Relaxed point defects in PbO2 (Pbcn)

Each is one defect in a periodic cell, named by the atoms that it adds and removes. Nearby atoms may have rearranged, and its site needn't be the most stable one. Unless it was free, the lattice is the bulk crystal's, which may come from another functional.

One interstitial P atom (O48PPb24), relaxed in r2SCAN with the lattice free:
73
Lattice="5.147 -5.9813 5.5368 5.1312 -5.9774 -5.5175 15.5582 0.1172 0.0217" pbc="T T T"
Pb 10.16 -4.812 -4.255
Pb 5.233 -4.901 -4.164
Pb 15.697 -4.664 -4.085
O 9.061 -6.523 -3.273
O 3.644 -3.744 -3.26
O 19.937 -6.537 -3.118
O 13.957 -3.503 -3.148
O 8.99 -3.393 -3.134
Pb 18.157 -7.473 -3.037
O 14.123 -6.529 -2.809
O 11.259 -5.349 -2.47
O 11.655 -8.316 -2.376
O 22.102 -8.3 -2.437
O 6.438 -5.354 -2.358
O 16.573 -8.573 -2.226
O 17.107 -5.788 -2.096
Pb 13.105 -4.893 -1.744
Pb 10.198 -7.026 -1.457
Pb 12.847 -9.941 -1.423
Pb 23.317 -9.871 -1.372
Pb 7.76 -3.99 -1.393
Pb 17.924 -10.155 -1.26
Pb 18.2 -4 -1.327
Pb 20.968 -6.959 -1.201
Pb 15.558 -7.104 -1.04
O 19.109 -8.123 -0.638
O 14.247 -11.311 -0.506
O 9.142 -5.338 -0.452
O 3.761 -2.401 -0.464
P 12.572 -2.233 -0.479
O 14.096 -2.238 -0.49
O 24.669 -11.25 -0.393
O 8.962 -8.365 -0.408
O 19.651 -5.281 -0.371
O 14.639 -5.24 -0.399
O 9.017 -2.326 -0.375
O 19.357 -11.34 -0.251
O 14.036 -8.375 -0.314
O 12.104 -3.656 -0.097
O 22.027 -9.074 0.203
O 11.607 -6.424 0.221
O 1.229 -0.556 0.299
O 6.367 -0.461 0.349
O 11.709 -9.522 0.411
O 16.973 -3.468 0.406
O 6.566 -3.434 0.359
O 16.848 -9.449 0.502
O 6.504 -6.411 0.476
O 11.993 -1.215 0.532
O 16.654 -6.557 0.767
Pb 2.579 -1.906 1.31
Pb 7.762 -7.926 1.405
Pb 12.788 -7.832 1.381
Pb 18.227 -7.817 1.358
Pb 10.285 -4.92 1.355
Pb 5.22 -4.807 1.361
Pb 7.739 -1.823 1.381
Pb 15.538 -4.627 1.52
O 14.173 -6.375 2.239
O 9.203 -6.656 2.302
O 19.601 -6.478 2.321
O 3.759 -3.566 2.314
O 8.862 -3.553 2.275
O 13.897 -3.509 2.44
O 11.487 -5.444 3.123
O 6.368 -5.339 3.134
O 11.706 -8.352 3.172
O 22.036 -8.392 3.163
O 16.518 -5.171 3.406
O 17.102 -7.887 3.666
Pb 15.16 -6.828 4.019
Pb 20.776 -6.865 4.096
Pb 10.307 -7.046 4.16
